Relaxed surfaces of Nb3Ni2 (I4/mmm)

Miller indices refer to the conventional cell with roughly a = 3.2 Å, c = 14.7 Å. A slab's termination, or an adsorbate's site, needn't be the most stable one. Unless it was free, the lattice is the bulk crystal's, which may come from another functional.

A (001) slab (Nb3Ni2), relaxed in RPBE:
5
Lattice="3.2431 0 0 0 3.2431 0 0 0 20.8543" pbc="T T F"
Ni 0 0 7.497
Nb 1.622 1.622 8.749
Nb 0 0 10.427
Nb 1.622 1.622 12.106
Ni 0 0 13.357

A (001) slab with H added as an adsorbate (HNb12Ni8), relaxed in RPBE with the first 12 atoms held:
21
Lattice="6.4862 0 0 0 6.4862 0 0 0 20.8543" pbc="T T F"
Ni 0 0 6.247
Ni 3.243 0 6.247
Ni 0 3.243 6.247
Ni 3.243 3.243 6.247
Nb 1.622 1.622 7.499
Nb 4.865 1.622 7.499
Nb 1.622 4.865 7.499
Nb 4.865 4.865 7.499
Nb 0 0 9.177
Nb 3.243 0 9.177
Nb 0 3.243 9.177
Nb 3.243 3.243 9.177
Nb 4.898 1.622 10.829
Nb 1.604 1.622 10.886
Nb 1.637 4.865 10.868
Nb 4.87 4.865 10.867
Ni 3.256 0.126 12.114
Ni 3.256 3.117 12.114
Ni 6.469 3.284 12.131
Ni 6.469 6.445 12.131
H 2.651 1.622 12.79

A (001) slab with H added as an adsorbate (HNb12Ni8), relaxed in RPBE with the first 12 atoms held:
21
Lattice="6.4862 0 0 0 6.4862 0 0 0 20.8543" pbc="T T F"
Ni 0 0 6.247
Ni 3.243 0 6.247
Ni 0 3.243 6.247
Ni 3.243 3.243 6.247
Nb 1.622 1.622 7.499
Nb 4.865 1.622 7.499
Nb 1.622 4.865 7.499
Nb 4.865 4.865 7.499
Nb 0 0 9.177
Nb 3.243 0 9.177
Nb 0 3.243 9.177
Nb 3.243 3.243 9.177
Nb 1.631 4.865 10.822
Nb 4.855 4.865 10.822
Nb 1.615 1.622 10.91
Nb 4.871 1.622 10.91
Ni 0 3.317 12.1
Ni 3.243 3.293 12.121
Ni 0 6.412 12.1
Ni 3.243 6.436 12.121
H 0 1.622 12.518

A (001) slab with H added as an adsorbate (HNb12Ni8), relaxed in RPBE with the first 12 atoms held:
21
Lattice="6.4862 0 0 0 6.4862 0 0 0 20.8543" pbc="T T F"
Ni 0 0 6.247
Ni 3.243 0 6.247
Ni 0 3.243 6.247
Ni 3.243 3.243 6.247
Nb 1.622 1.622 7.499
Nb 4.865 1.622 7.499
Nb 1.622 4.865 7.499
Nb 4.865 4.865 7.499
Nb 0 0 9.177
Nb 3.243 0 9.177
Nb 0 3.243 9.177
Nb 3.243 3.243 9.177
Nb 4.851 1.61 10.847
Nb 1.61 4.851 10.847
Nb 1.63 1.63 10.882
Nb 4.851 4.851 10.881
Ni 0.06 0.06 12.114
Ni 6.464 3.196 12.125
Ni 3.263 3.263 12.128
Ni 3.196 6.464 12.125
H 1.131 1.131 12.824

A (001) slab with H added as an adsorbate (HNb12Ni8), relaxed in RPBE with the first 12 atoms held:
21
Lattice="6.4862 0 0 0 6.4862 0 0 0 20.8543" pbc="T T F"
Ni 0 0 6.247
Ni 3.243 0 6.247
Ni 0 3.243 6.247
Ni 3.243 3.243 6.247
Nb 1.622 1.622 7.499
Nb 4.865 1.622 7.499
Nb 1.622 4.865 7.499
Nb 4.865 4.865 7.499
Nb 0 0 9.177
Nb 3.243 0 9.177
Nb 0 3.243 9.177
Nb 3.243 3.243 9.177
Nb 1.622 1.622 10.812
Nb 4.865 1.622 10.848
Nb 1.622 4.865 10.848
Nb 4.865 4.865 10.952
Ni 0.073 0.073 12.139
Ni 3.17 0.073 12.139
Ni 0.073 3.17 12.139
Ni 3.17 3.17 12.139
H 1.622 1.622 12.794

A (001) slab with CO added as an adsorbate (CNb12Ni8O), relaxed in RPBE with the first 12 atoms held:
22
Lattice="6.4862 0 0 0 6.4862 0 0 0 20.8543" pbc="T T F"
Ni 0 0 6.247
Ni 3.243 0 6.247
Ni 0 3.243 6.247
Ni 3.243 3.243 6.247
Nb 1.622 1.622 7.499
Nb 4.865 1.622 7.499
Nb 1.622 4.865 7.499
Nb 4.865 4.865 7.499
Nb 0 0 9.177
Nb 3.243 0 9.177
Nb 0 3.243 9.177
Nb 3.243 3.243 9.177
Nb 1.634 1.633 10.853
Nb 4.852 1.633 10.853
Nb 1.635 4.851 10.851
Nb 4.852 4.851 10.851
Ni 3.243 0.001 12.091
Ni 0 3.244 12.09
Ni 3.243 3.241 12.139
Ni 0 6.482 12.17
C 0 0.003 13.954
O 0 0.006 15.112

A (001) slab with CO added as an adsorbate (CNb12Ni8O), relaxed in RPBE with the first 12 atoms held:
22
Lattice="6.4862 0 0 0 6.4862 0 0 0 20.8543" pbc="T T F"
Ni 0 0 6.247
Ni 3.243 0 6.247
Ni 0 3.243 6.247
Ni 3.243 3.243 6.247
Nb 1.622 1.622 7.499
Nb 4.865 1.622 7.499
Nb 1.622 4.865 7.499
Nb 4.865 4.865 7.499
Nb 0 0 9.177
Nb 3.243 0 9.177
Nb 0 3.243 9.177
Nb 3.243 3.243 9.177
Nb 1.649 4.865 10.814
Nb 4.838 4.865 10.771
Nb 4.84 1.62 10.859
Nb 1.607 1.62 11.006
Ni 3.276 3.326 12.132
Ni 0.015 3.435 12.141
Ni 0.014 6.294 12.143
Ni 3.276 6.402 12.133
C 0.586 1.621 12.976
O 0.244 1.625 14.132

A (001) slab with CO added as an adsorbate (CNb12Ni8O), relaxed in RPBE with the first 12 atoms held:
22
Lattice="6.4862 0 0 0 6.4862 0 0 0 20.8543" pbc="T T F"
Ni 0 0 6.247
Ni 3.243 0 6.247
Ni 0 3.243 6.247
Ni 3.243 3.243 6.247
Nb 1.622 1.622 7.499
Nb 4.865 1.622 7.499
Nb 1.622 4.865 7.499
Nb 4.865 4.865 7.499
Nb 0 0 9.177
Nb 3.243 0 9.177
Nb 0 3.243 9.177
Nb 3.243 3.243 9.177
Nb 1.622 1.667 10.823
Nb 1.622 4.819 10.823
Nb 4.865 1.6 10.873
Nb 4.865 4.886 10.873
Ni 3.282 3.243 12.119
Ni 6.448 3.243 12.119
Ni 0.253 0 12.201
Ni 2.99 0 12.201
C 1.622 0 13.575
O 1.622 0 14.756
